Relaxed point defects in HgW7N28Si14 (P-6)

Each is one defect in a periodic cell, named by the atoms that it adds and removes. Nearby atoms may have rearranged, and its site needn't be the most stable one. Unless it was free, the lattice is the bulk crystal's, which may come from another functional.

One interstitial Si atom (Hg3N84Si43W21, charge +4), loosely relaxed in r2SCAN+rVV10:
151
Lattice="0 0 13.0496 11.4785 6.6271 0 0 13.2543 0" pbc="T T T"
W 4.368 3.773 0.003
W 3.823 6.613 -0.001
W 1.092 7.565 -0.001
W 10.386 12.293 0.004
W 9.841 15.14 0
W 7.102 16.084 -0.001
N 0.524 1.509 1.18
N 9.852 6.326 1.237
N 7.107 7.249 1.235
N 4.373 8.196 1.239
N 1.637 9.149 1.24
N 9.312 9.128 1.245
N 6.561 10.088 1.237
N 3.827 11.037 1.234
N 1.095 12.012 1.238
N 6.011 12.931 1.24
N 3.255 13.877 1.246
N 8.201 14.825 1.249
N 10.388 16.73 1.247
N 7.652 17.666 1.247
N 4.906 5.348 1.258
N 2.181 6.294 1.261
N 8.758 11.971 1.257
N 10.94 13.866 1.26
N 5.447 15.769 1.258
N 2.647 3.421 1.4
N 0.043 4.329 1.402
Si 1.016 2.929 1.789
Si 4.969 5.393 2.993
Si 9.847 6.311 2.97
Si 2.202 6.351 2.999
Si 7.12 7.266 2.974
Si 4.384 8.22 2.977
Si 1.643 9.173 2.977
Si 9.287 9.153 2.991
Si 6.554 10.1 2.976
Si 3.828 11.046 2.975
Si 1.088 11.995 2.971
Si 8.707 12.018 2.997
Si 6.008 12.941 2.979
Si 3.284 13.88 2.993
Si 10.921 13.938 2.997
Si 8.207 14.843 2.99
Si 5.515 15.778 2.997
Si 10.386 16.742 2.988
Si 7.669 17.679 2.987
Si 2.9 3.514 3.196
Si 11.377 11.184 3.201
N 6.025 4.108 3.484
N 3.313 5.099 3.541
N 8.213 6.007 3.462
N 5.485 6.962 3.464
N 2.74 7.912 3.462
N 7.66 8.843 3.461
N 0.006 8.864 3.477
N 4.921 9.79 3.466
N 2.187 10.748 3.459
N 7.089 11.678 3.465
N 4.369 12.628 3.463
N 9.298 13.576 3.477
N 6.573 14.511 3.472
N 8.753 16.418 3.478
N 10.939 18.325 3.482
N 1.086 3.135 3.55
N 0.558 6.057 3.553
N 10.377 7.896 3.578
N 9.795 10.74 3.56
N 1.649 13.571 3.58
N 3.869 15.443 3.559
Si 0.502 1.454 4.155
Hg 3.814 6.845 6.533
Hg 7.677 13.182 6.532
Hg 0.489 1.543 6.688
N 1.089 3.138 9.501
N 0.545 5.987 9.549
N 10.388 7.875 9.484
N 7.641 8.817 9.538
N 9.837 10.718 9.537
N 4.381 12.601 9.54
N 1.636 13.558 9.49
N 3.825 15.451 9.538
N 10.929 18.287 9.541
N 6.006 4.09 9.563
N 3.275 5.038 9.554
N 8.192 5.98 9.55
N 5.459 6.924 9.572
N 2.729 7.878 9.572
N 4.918 9.763 9.56
N 2.187 10.713 9.552
N 7.109 11.66 9.574
N 9.292 13.559 9.575
N 6.556 14.506 9.575
N 11.475 15.448 9.569
N 8.741 16.396 9.564
Si 0.544 1.56 10.004
Si 2.74 3.462 10.014
Si 4.917 5.35 10.043
Si 2.184 6.303 10.026
Si 9.828 6.285 10.019
Si 7.098 7.24 10.038
Si 4.371 8.191 10.048
Si 1.636 9.139 10.046
Si 9.274 9.142 9.992
Si 6.554 10.082 10.04
Si 3.828 11.025 10.035
Si 11.472 11.043 10.013
Si 1.09 11.965 10.021
Si 8.743 11.984 10.042
Si 6.016 12.924 10.044
Si 3.294 13.863 9.994
Si 10.929 13.876 10.046
Si 5.468 15.769 10.041
Si 10.379 16.708 10.042
Si 7.648 17.656 10.042
Si 8.197 14.823 10.051
N 0.539 1.552 11.721
N 9.269 9.125 11.742
N 3.29 13.848 11.745
N 2.73 3.463 11.766
N 0.003 4.411 11.765
N 4.909 5.335 11.796
N 2.182 6.298 11.782
N 9.836 6.304 11.764
N 7.098 7.24 11.783
N 4.369 8.186 11.792
N 1.634 9.139 11.791
N 6.562 10.085 11.785
N 3.829 11.03 11.781
N 1.094 11.984 11.765
N 8.763 11.984 11.795
N 6.017 12.931 11.79
N 10.927 13.86 11.8
N 8.2 14.823 11.799
N 5.453 15.78 11.794
N 10.382 16.715 11.789
N 7.646 17.659 11.79
W 2.212 1.832 12.943
W 10.879 9.437 12.943
W 1.651 4.755 13.015
W 6.554 5.664 13.044
W 8.734 7.557 13.028
W 6.01 8.508 13.035
W 3.279 9.455 13.036
W 0.546 10.408 13.037
W 8.196 10.4 13.039
W 5.468 11.348 13.034
W 2.737 12.287 13.029
W 7.656 13.243 13.047
W 4.922 14.186 13.041
W 9.289 17.981 13.038
W 11.472 19.855 13.007

One interstitial Si atom (Hg3N84Si43W21, charge -2, atomic moments summing to 0.7 μB), loosely relaxed in r2SCAN+rVV10:
151
Lattice="0 0 13.0496 11.4785 6.6271 0 0 13.2543 0" pbc="T T T"
W 0.003 0.012 0.001
W 2.19 1.906 0.005
W 4.375 3.801 0.007
W 1.643 4.748 0.005
W 6.585 5.674 0.016
W 3.833 6.64 0.004
W 1.095 7.588 0.005
W 8.748 7.585 0.005
W 6.015 8.531 0.003
W 3.282 9.481 0.003
W 10.935 9.48 0.005
W 0.547 10.428 0.001
W 8.202 10.428 0.004
W 5.468 11.374 0.003
W 2.734 12.321 0.002
W 10.388 12.32 0.004
W 7.653 13.272 0.002
W 4.924 14.217 0.003
W 9.842 15.165 0.005
W 7.123 16.139 0.016
W 9.264 17.995 0.016
N 0.551 1.592 1.26
N 2.732 3.486 1.262
N 0.003 4.432 1.262
N 7.657 4.433 1.314
N 4.919 5.379 1.261
N 2.189 6.327 1.261
N 9.845 6.33 1.258
N 7.11 7.279 1.262
N 4.374 8.221 1.26
N 1.643 9.166 1.26
N 9.294 9.169 1.26
N 6.561 10.113 1.26
N 3.829 11.058 1.259
N 1.098 12.005 1.258
N 8.748 12.006 1.26
N 6.014 12.95 1.259
N 3.283 13.895 1.258
N 10.937 13.897 1.261
N 8.206 14.843 1.26
N 5.465 15.792 1.257
N 10.392 16.735 1.26
Si 0.549 1.592 2.992
Si 2.736 3.485 2.995
Si 0.003 4.431 2.993
Si 7.656 4.434 3.046
Si 4.922 5.378 2.987
Si 2.19 6.324 2.991
Si 9.843 6.329 2.987
Si 7.111 7.273 2.989
Si 4.378 8.216 2.989
Si 1.642 9.164 2.99
Si 9.295 9.166 2.991
Si 6.563 10.113 2.99
Si 3.829 11.058 2.989
Si 1.094 12.005 2.988
Si 8.749 12.007 2.991
Si 6.015 12.954 2.989
Si 3.28 13.898 2.988
Si 10.936 13.899 2.991
Si 8.205 14.846 2.988
Si 5.465 15.794 2.98
Si 10.388 16.735 2.984
N 3.825 2.217 3.476
N 1.095 3.17 3.49
N 6 4.112 3.479
N 3.28 5.064 3.487
N 0.55 6.009 3.491
N 8.209 6.026 3.486
N 5.469 6.957 3.487
N 2.737 7.903 3.489
N 10.391 7.909 3.481
N 0.006 8.847 3.491
N 7.655 8.855 3.491
N 4.922 9.797 3.488
N 2.19 10.743 3.488
N 9.841 10.745 3.49
N 7.108 11.691 3.487
N 4.375 12.635 3.487
N 1.642 13.581 3.486
N 9.299 13.58 3.482
N 6.559 14.531 3.477
N 8.759 16.413 3.489
N 10.936 18.314 3.476
Hg 4.764 3.542 6.518
Hg 9.87 6.063 6.507
Hg 7.936 14.977 6.503
Si 7.529 4.473 6.562
Si 7.648 4.433 8.858
N 5.997 4.113 9.527
N 8.208 6.029 9.505
N 8.761 16.412 9.505
N 3.836 2.221 9.595
N 1.097 3.17 9.571
N 3.288 5.066 9.586
N 0.55 6.011 9.571
N 5.471 6.953 9.571
N 2.736 7.905 9.571
N 10.386 7.9 9.589
N 7.652 8.846 9.58
N -0.001 8.855 9.58
N 4.922 9.795 9.57
N 2.188 10.744 9.57
N 9.84 10.745 9.571
N 7.107 11.691 9.572
N 4.377 12.637 9.571
N 1.644 13.583 9.573
N 9.292 13.589 9.589
N 6.561 14.538 9.581
N 10.931 18.315 9.579
Si 0.544 1.589 10.064
Si 2.743 3.487 10.063
Si 0.003 4.432 10.063
Si 4.957 5.363 10.071
Si 2.195 6.323 10.067
Si 9.809 6.305 10.065
Si 7.121 7.234 10.064
Si 4.382 8.21 10.064
Si 1.635 9.166 10.066
Si 9.292 9.16 10.065
Si 6.565 10.107 10.066
Si 3.829 11.059 10.064
Si 1.087 12.005 10.063
Si 8.748 12.014 10.066
Si 6.02 12.962 10.064
Si 3.285 13.904 10.068
Si 10.931 13.905 10.065
Si 8.2 14.888 10.067
Si 5.494 15.823 10.077
Si 10.348 16.748 10.067
N 0.552 1.594 11.799
N 2.733 3.486 11.801
N 0.003 4.432 11.799
N 4.934 5.373 11.803
N 2.188 6.327 11.8
N 9.829 6.319 11.8
N 7.115 7.261 11.798
N 4.375 8.219 11.797
N 1.644 9.165 11.799
N 9.295 9.169 11.801
N 6.561 10.114 11.799
N 3.829 11.059 11.797
N 1.096 12.005 11.797
N 8.748 12.006 11.8
N 6.015 12.953 11.798
N 3.282 13.896 11.801
N 10.936 13.898 11.801
N 8.204 14.861 11.801
N 5.478 15.805 11.807
N 10.374 16.74 11.799
N 7.655 4.434 11.891

One interstitial Si atom (Hg3N84Si43W21, charge +1, atomic moments summing to 0.4 μB), loosely relaxed in r2SCAN+rVV10:
151
Lattice="0 0 13.0496 11.4785 6.6271 0 0 13.2543 0" pbc="T T T"
W 2.153 1.911 0.001
W 1.606 4.753 0.001
W 6.525 5.7 0.003
W 3.792 6.647 0.002
W 11.446 6.647 0.002
W 1.059 7.594 0.002
W 8.71 7.593 0.003
W 5.976 8.539 0.002
W 3.244 9.487 0.004
W 10.897 9.486 0.002
W 0.51 10.431 0.007
W 8.165 10.43 0.002
W 5.431 11.376 0.002
W 2.698 12.325 0.003
W 10.351 12.324 0.001
W 7.617 13.271 0.002
W 4.885 14.218 0
W 9.805 15.165 0.002
W 9.256 18.007 0.002
N 5.432 15.797 1.249
N 0.513 1.597 1.257
N 2.699 3.491 1.255
N 7.628 4.423 1.259
N 4.886 5.382 1.257
N 2.152 6.331 1.257
N 9.806 6.33 1.254
N 7.071 7.277 1.257
N 4.337 8.224 1.259
N 1.603 9.17 1.262
N 9.258 9.169 1.257
N 6.525 10.116 1.258
N 3.79 11.064 1.26
N 11.444 11.064 1.256
N 1.056 12.01 1.259
N 8.711 12.009 1.255
N 5.977 12.958 1.257
N 3.245 13.903 1.256
N 10.897 13.905 1.253
N 8.168 14.866 1.257
N 10.328 16.741 1.269
Si 0.514 1.599 2.992
Si 2.696 3.49 2.99
Si 7.593 4.471 2.969
Si 4.875 5.389 2.99
Si 2.152 6.33 2.993
Si 9.807 6.341 2.98
Si 7.067 7.288 2.99
Si 4.337 8.225 2.994
Si 1.612 9.169 2.995
Si 9.258 9.17 2.993
Si 6.522 10.116 2.994
Si 3.791 11.062 2.995
Si 11.444 11.062 2.991
Si 1.068 12.015 2.991
Si 8.709 11.996 2.986
Si 5.971 12.947 2.991
Si 3.244 13.904 2.991
Si 10.903 13.896 2.982
Si 8.15 14.807 2.968
Si 5.42 15.794 2.976
Si 10.384 16.749 2.982
N 3.791 2.228 3.483
N 1.059 3.174 3.485
N 5.977 4.117 3.48
N 3.243 5.067 3.487
N 0.511 6.014 3.485
N 8.167 6.019 3.479
N 5.432 6.96 3.484
N 2.698 7.907 3.489
N 10.352 7.907 3.488
N 7.619 8.856 3.488
N 4.884 9.801 3.487
N 2.149 10.748 3.491
N 9.805 10.746 3.487
N 7.07 11.694 3.486
N 4.335 12.641 3.488
N 1.605 13.59 3.488
N 9.258 13.581 3.472
N 6.52 14.536 3.483
N 11.442 15.48 3.493
N 10.897 18.325 3.489
N 8.7 16.424 3.582
Si 8.292 16.335 5.631
Hg 6.738 5.572 6.522
Hg 10.089 14.184 6.503
Hg 10.286 17.683 6.62
N 3.791 2.228 9.567
N 1.058 3.174 9.568
N 5.979 4.121 9.571
N 3.245 5.069 9.569
N 0.512 6.015 9.569
N 8.167 6.014 9.573
N 5.431 6.962 9.574
N 2.697 7.91 9.571
N 10.351 7.907 9.566
N 7.618 8.854 9.568
N 4.884 9.802 9.569
N 2.15 10.749 9.567
N 9.804 10.749 9.568
N 7.071 11.694 9.568
N 4.338 12.642 9.569
N 1.604 13.587 9.568
N 9.256 13.588 9.576
N 6.524 14.536 9.565
N 11.442 15.485 9.568
N 8.712 16.43 9.56
N 10.896 18.321 9.561
Si 0.513 1.598 10.061
Si 2.698 3.491 10.059
Si 7.615 4.438 10.065
Si 4.883 5.385 10.061
Si 2.153 6.331 10.061
Si 9.803 6.338 10.068
Si 7.069 7.28 10.061
Si 4.337 8.225 10.062
Si 1.607 9.171 10.064
Si 9.257 9.172 10.059
Si 6.524 10.117 10.059
Si 3.793 11.064 10.06
Si 11.444 11.064 10.06
Si 1.065 12.012 10.066
Si 8.709 12.006 10.062
Si 5.978 12.956 10.058
Si 3.246 13.905 10.059
Si 10.9 13.902 10.062
Si 8.16 14.849 10.062
Si 5.429 15.796 10.058
Si 10.351 16.74 10.074
N 0.512 1.597 11.797
N 2.698 3.49 11.797
N 7.619 4.436 11.798
N 4.887 5.385 11.799
N 2.152 6.332 11.798
N 9.807 6.328 11.799
N 7.071 7.276 11.798
N 4.337 8.226 11.799
N 1.603 9.174 11.8
N 9.258 9.169 11.796
N 6.525 10.117 11.797
N 3.79 11.064 11.797
N 11.444 11.064 11.797
N 1.055 12.007 11.8
N 8.71 12.01 11.798
N 5.979 12.956 11.796
N 3.244 13.902 11.796
N 10.897 13.906 11.797
N 8.165 14.852 11.796
N 5.432 15.796 11.794
N 10.349 16.747 11.802
W 4.337 3.805 13.048
W 7.07 16.113 13.047

One interstitial Si atom (Hg3N84Si43W21, charge +3, atomic moments summing to 0.6 μB), loosely relaxed in r2SCAN+rVV10:
151
Lattice="0 0 13.0496 11.4785 6.6271 0 0 13.2543 0" pbc="T T T"
W 4.37 3.767 0.001
W 10.38 12.293 0.001
W 9.841 15.136 0
W 7.101 16.082 -0.001
N 0.523 1.505 1.157
N 9.849 6.32 1.227
N 7.106 7.249 1.234
N 4.374 8.197 1.24
N 1.638 9.148 1.24
N 9.308 9.132 1.237
N 6.558 10.09 1.237
N 3.826 11.036 1.234
N 1.092 12.004 1.226
N 6.012 12.929 1.24
N 3.26 13.878 1.238
N 10.385 16.726 1.246
N 7.649 17.663 1.247
N 4.905 5.348 1.257
N 2.181 6.294 1.259
N 8.755 11.97 1.257
N 10.94 13.865 1.26
N 8.201 14.824 1.251
N 5.449 15.767 1.26
N 2.653 3.421 1.379
N 0.036 4.331 1.38
Si 1.012 2.918 1.793
Si 7.671 4.429 2.986
Si 4.97 5.396 2.991
Si 9.857 6.326 2.962
Si 2.204 6.356 2.995
Si 7.125 7.27 2.973
Si 4.386 8.224 2.977
Si 9.301 9.147 2.987
Si 1.643 9.179 2.976
Si 6.558 10.103 2.974
Si 3.828 11.052 2.974
Si 1.09 12.013 2.961
Si 8.713 12.015 2.995
Si 6.007 12.944 2.977
Si 3.27 13.883 2.989
Si 10.923 13.941 2.995
Si 8.208 14.845 2.989
Si 5.509 15.779 2.997
Si 10.388 16.749 2.986
Si 2.886 3.522 3.19
Si 11.394 11.181 3.192
N 1.103 3.179 3.518
N 6.026 4.111 3.482
N 3.318 5.108 3.534
N 8.217 6.009 3.455
N 0.56 6.066 3.545
N 5.488 6.967 3.464
N 2.741 7.918 3.461
N 10.379 7.897 3.541
N 7.663 8.848 3.456
N 0.006 8.868 3.477
N 4.923 9.795 3.466
N 9.803 10.744 3.548
N 2.185 10.753 3.452
N 7.091 11.682 3.466
N 4.369 12.633 3.458
N 1.648 13.572 3.541
N 9.299 13.578 3.476
N 6.573 14.514 3.473
N 3.865 15.449 3.548
N 8.754 16.419 3.478
N 10.94 18.328 3.471
Si 0.499 1.439 4.258
Hg 3.829 6.845 6.533
Hg 7.674 13.19 6.531
Hg 0.531 1.541 6.819
N 1.094 3.155 9.532
N 10.365 7.869 9.523
N 7.636 8.816 9.539
N 9.836 10.716 9.545
N 4.383 12.598 9.54
N 1.648 13.539 9.523
N 3.823 15.448 9.545
N 10.927 18.286 9.547
N 6.004 4.087 9.564
N 3.276 5.038 9.557
N 0.543 5.989 9.552
N 8.187 5.976 9.551
N 5.457 6.922 9.572
N 2.728 7.876 9.57
N 4.917 9.761 9.557
N 2.186 10.707 9.551
N 7.109 11.659 9.575
N 9.29 13.557 9.577
N 6.555 14.504 9.577
N 11.473 15.447 9.569
N 8.739 16.395 9.565
Si 0.542 1.557 9.964
Si 2.737 3.461 10.022
Si 4.916 5.348 10.048
Si 2.183 6.301 10.029
Si 9.824 6.286 10.027
Si 7.097 7.238 10.038
Si 4.37 8.189 10.048
Si 1.635 9.136 10.046
Si 9.271 9.136 9.999
Si 6.552 10.08 10.041
Si 3.826 11.023 10.034
Si 11.473 11.042 10.021
Si 1.091 11.963 10.027
Si 8.744 11.98 10.047
Si 6.015 12.922 10.047
Si 3.292 13.858 10
Si 10.928 13.875 10.05
Si 5.463 15.766 10.045
Si 10.378 16.709 10.044
Si 7.644 17.654 10.045
Si 8.196 14.821 10.055
N 0.54 1.551 11.704
N 9.256 9.13 11.746
N 3.302 13.844 11.747
N 2.737 3.465 11.77
N 4.908 5.335 11.798
N 2.183 6.3 11.782
N 9.827 6.292 11.768
N 7.095 7.239 11.782
N 4.369 8.187 11.79
N 1.635 9.137 11.789
N 6.558 10.086 11.784
N 3.828 11.027 11.778
N 11.476 11.044 11.77
N 1.093 11.97 11.768
N 8.758 11.982 11.796
N 6.018 12.929 11.79
N 10.927 13.86 11.8
N 8.2 14.821 11.799
N 5.455 15.776 11.795
N 10.379 16.71 11.789
N 7.642 17.655 11.79
W 2.214 1.829 12.932
W 10.876 9.433 12.931
W 1.649 4.753 13.01
W 6.553 5.664 13.043
W 3.824 6.616 13.047
W 1.092 7.567 13.047
W 8.731 7.557 13.026
W 6.01 8.509 13.034
W 3.279 9.454 13.036
W 0.542 10.401 13.036
W 8.192 10.398 13.038
W 5.464 11.348 13.034
W 2.739 12.286 13.026
W 7.656 13.244 13.047
W 4.922 14.185 13.04
W 9.285 17.976 13.038
W 11.47 19.853 12.996

One interstitial Si atom (Hg3N84Si43W21, charge -1, atomic moments summing to 0.3 μB), loosely relaxed in r2SCAN+rVV10:
151
Lattice="0 0 13.0496 11.4785 6.6271 0 0 13.2543 0" pbc="T T T"
W 0.004 0.014 0.001
W 2.19 1.906 0.004
W 4.373 3.802 0.007
W 1.643 4.75 0.005
W 6.585 5.676 0.012
W 3.832 6.641 0.004
W 1.096 7.588 0.004
W 8.747 7.586 0.005
W 6.014 8.533 0.002
W 3.283 9.483 0.003
W 10.934 9.482 0.004
W 0.549 10.428 0.001
W 8.203 10.429 0.004
W 5.47 11.374 0.003
W 2.735 12.321 0.003
W 10.389 12.321 0.004
W 7.654 13.271 0.001
W 4.924 14.216 0.003
W 9.843 15.164 0.005
W 7.122 16.136 0.011
W 9.262 17.997 0.011
N 0.549 1.592 1.261
N 2.732 3.486 1.262
N 0.003 4.432 1.261
N 7.655 4.432 1.303
N 4.92 5.378 1.259
N 2.191 6.326 1.262
N 9.845 6.33 1.255
N 7.11 7.278 1.261
N 4.375 8.221 1.259
N 1.644 9.166 1.26
N 9.296 9.167 1.261
N 6.563 10.113 1.26
N 3.83 11.06 1.259
N 1.097 12.006 1.258
N 8.749 12.008 1.26
N 6.015 12.951 1.258
N 3.283 13.899 1.26
N 10.937 13.899 1.261
N 8.206 14.845 1.258
N 5.465 15.793 1.255
N 10.391 16.739 1.258
Si 0.55 1.592 2.991
Si 2.734 3.486 2.99
Si 0.002 4.433 2.993
Si 7.656 4.433 3.028
Si 4.922 5.38 2.984
Si 2.19 6.326 2.993
Si 9.842 6.329 2.975
Si 7.109 7.274 2.988
Si 4.377 8.218 2.99
Si 1.643 9.165 2.99
Si 9.294 9.167 2.992
Si 6.563 10.113 2.991
Si 3.83 11.059 2.99
Si 1.098 12.005 2.986
Si 8.749 12.006 2.991
Si 6.016 12.953 2.989
Si 3.282 13.898 2.99
Si 10.936 13.899 2.991
Si 8.205 14.845 2.983
Si 5.466 15.793 2.976
Si 10.39 16.736 2.982
N 3.826 2.221 3.489
N 1.095 3.17 3.493
N 6.004 4.112 3.485
N 3.282 5.062 3.494
N 0.55 6.009 3.492
N 8.209 6.022 3.489
N 5.469 6.956 3.488
N 2.737 7.903 3.49
N 10.389 7.904 3.493
N 0.005 8.849 3.492
N 7.655 8.853 3.493
N 4.922 9.797 3.489
N 2.19 10.744 3.489
N 9.842 10.744 3.491
N 7.108 11.691 3.489
N 4.376 12.637 3.49
N 1.642 13.583 3.491
N 9.297 13.582 3.486
N 6.56 14.533 3.481
N 8.757 16.417 3.492
N 10.935 18.318 3.484
Hg 4.927 3.486 6.505
Hg 9.758 5.845 6.476
Hg 7.98 15.04 6.487
Si 7.427 4.584 6.622
Si 7.643 4.44 8.95
N 5.987 4.11 9.524
N 8.213 6.035 9.507
N 8.763 16.414 9.502
N 3.834 2.224 9.582
N 1.097 3.17 9.568
N 3.287 5.065 9.578
N 0.549 6.012 9.569
N 5.472 6.952 9.569
N 2.736 7.905 9.569
N 10.387 7.899 9.577
N 7.653 8.847 9.576
N -0.001 8.857 9.577
N 4.923 9.796 9.569
N 2.188 10.745 9.568
N 9.84 10.745 9.569
N 7.108 11.693 9.569
N 4.377 12.639 9.568
N 1.642 13.584 9.568
N 9.291 13.591 9.583
N 6.562 14.54 9.575
N 10.93 18.318 9.572
Si 0.546 1.591 10.066
Si 2.74 3.488 10.067
Si 0.002 4.434 10.063
Si 4.948 5.369 10.076
Si 2.193 6.325 10.065
Si 9.817 6.31 10.076
Si 7.117 7.245 10.067
Si 4.38 8.214 10.063
Si 1.637 9.166 10.065
Si 9.292 9.162 10.064
Si 6.565 10.11 10.064
Si 3.83 11.06 10.063
Si 1.09 12.006 10.064
Si 8.748 12.013 10.064
Si 6.019 12.96 10.063
Si 3.284 13.902 10.066
Si 10.932 13.906 10.064
Si 8.201 14.882 10.069
Si 5.488 15.814 10.083
Si 10.356 16.747 10.071
N 0.551 1.594 11.798
N 2.733 3.486 11.801
N 0.004 4.433 11.798
N 4.933 5.373 11.802
N 2.189 6.327 11.799
N 9.831 6.321 11.801
N 7.115 7.263 11.797
N 4.376 8.219 11.797
N 1.644 9.165 11.798
N 9.296 9.167 11.8
N 6.563 10.114 11.798
N 3.83 11.06 11.797
N 1.095 12.006 11.797
N 8.749 12.006 11.799
N 6.016 12.954 11.797
N 3.282 13.899 11.799
N 10.937 13.899 11.8
N 8.205 14.862 11.799
N 5.475 15.804 11.806
N 10.375 16.743 11.799
N 7.653 4.433 11.879

One interstitial Si atom (Hg3N84Si43W21, charge -3, atomic moments summing to 0.3 μB), loosely relaxed in r2SCAN+rVV10:
151
Lattice="0 0 13.0496 11.4785 6.6271 0 0 13.2543 0" pbc="T T T"
W 0.005 0.009 0.004
W 2.194 1.905 0.006
W 4.381 3.8 0.008
W 1.647 4.746 0.005
W 6.587 5.667 0.023
W 3.836 6.638 0.004
W 1.098 7.587 0.004
W 8.751 7.582 0.007
W 6.018 8.526 0.003
W 3.284 9.48 0.004
W 10.938 9.478 0.006
W 0.546 10.427 0
W 8.204 10.426 0.004
W 5.473 11.372 0.003
W 2.738 12.318 0.004
W 10.389 12.319 0.004
W 7.656 13.272 0.001
W 4.929 14.214 0.004
W 9.842 15.163 0.004
W 7.123 16.139 0.023
W 9.266 17.993 0.022
N 0.556 1.591 1.262
N 2.736 3.484 1.264
N 0.005 4.431 1.262
N 7.661 4.43 1.328
N 4.919 5.379 1.264
N 2.192 6.326 1.26
N 9.851 6.329 1.263
N 7.112 7.277 1.266
N 4.376 8.22 1.26
N 1.645 9.165 1.259
N 9.298 9.168 1.262
N 6.564 10.109 1.26
N 3.832 11.057 1.259
N 1.102 12.001 1.258
N 8.75 12.002 1.259
N 6.017 12.946 1.259
N 3.286 13.893 1.259
N 10.941 13.896 1.258
N 8.208 14.839 1.265
N 5.464 15.789 1.259
N 10.396 16.732 1.261
Si 0.554 1.589 2.993
Si 2.739 3.483 2.998
Si 0.007 4.43 2.993
Si 4.925 5.374 2.992
Si 2.193 6.321 2.99
Si 9.847 6.325 2.993
Si 7.115 7.27 2.996
Si 4.383 8.213 2.988
Si 1.646 9.161 2.988
Si 9.298 9.162 2.992
Si 6.568 10.109 2.989
Si 3.833 11.056 2.988
Si 1.097 12.002 2.988
Si 8.753 12.003 2.99
Si 6.02 12.952 2.989
Si 3.283 13.895 2.988
Si 10.939 13.894 2.988
Si 8.208 14.84 3.001
Si 5.467 15.792 2.984
Si 10.39 16.731 2.986
Si 7.66 4.428 3.075
N 3.826 2.213 3.474
N 1.097 3.168 3.49
N 5.997 4.107 3.477
N 3.281 5.063 3.485
N 0.555 6.007 3.49
N 8.215 6.027 3.481
N 5.47 6.956 3.483
N 2.74 7.901 3.487
N 10.397 7.909 3.478
N 0.012 8.843 3.488
N 7.659 8.854 3.491
N 4.925 9.795 3.488
N 2.194 10.739 3.487
N 9.846 10.741 3.488
N 7.111 11.686 3.484
N 4.378 12.632 3.486
N 1.645 13.577 3.486
N 9.307 13.571 3.471
N 6.557 14.527 3.472
N 8.769 16.404 3.488
N 10.943 18.308 3.474
Hg 4.74 3.601 6.527
Si 7.34 4.68 6.54
Hg 9.653 6.122 6.497
Hg 7.994 14.911 6.479
Si 7.619 4.466 8.75
N 5.998 4.108 9.533
N 8.215 6.024 9.521
N 8.752 16.424 9.481
N 3.838 2.218 9.603
N 1.099 3.169 9.575
N 3.29 5.067 9.592
N 0.553 6.012 9.573
N 5.472 6.955 9.585
N 2.737 7.905 9.575
N 10.392 7.9 9.597
N 7.655 8.845 9.585
N 4.923 9.794 9.573
N 2.19 10.743 9.572
N 9.842 10.744 9.575
N 7.109 11.688 9.576
N 4.378 12.635 9.574
N 1.648 13.581 9.577
N 9.293 13.588 9.597
N 6.56 14.535 9.585
N 11.477 15.484 9.582
N 10.935 18.315 9.583
Si 8.201 14.903 10.049
Si 0.547 1.587 10.066
Si 2.748 3.486 10.062
Si 0.005 4.432 10.064
Si 4.966 5.358 10.065
Si 2.198 6.321 10.068
Si 9.808 6.3 10.066
Si 7.127 7.226 10.059
Si 4.385 8.207 10.067
Si 1.633 9.166 10.066
Si 9.294 9.157 10.065
Si 6.569 10.104 10.067
Si 3.831 11.058 10.066
Si 1.085 12.004 10.064
Si 8.75 12.016 10.064
Si 6.024 12.963 10.062
Si 3.288 13.903 10.07
Si 10.93 13.907 10.064
Si 5.501 15.825 10.076
Si 10.33 16.75 10.055
N 0.557 1.592 11.802
N 2.737 3.485 11.802
N 0.006 4.43 11.8
N 4.937 5.371 11.804
N 2.191 6.327 11.801
N 9.835 6.318 11.805
N 7.119 7.257 11.801
N 4.376 8.219 11.8
N 1.646 9.165 11.799
N 9.298 9.166 11.803
N 6.563 10.11 11.8
N 3.832 11.057 11.798
N 1.1 12.003 11.798
N 8.75 12.003 11.799
N 6.017 12.95 11.798
N 3.285 13.893 11.803
N 10.94 13.897 11.801
N 8.205 14.865 11.795
N 5.479 15.801 11.81
N 10.372 16.739 11.795
N 7.659 4.431 11.902
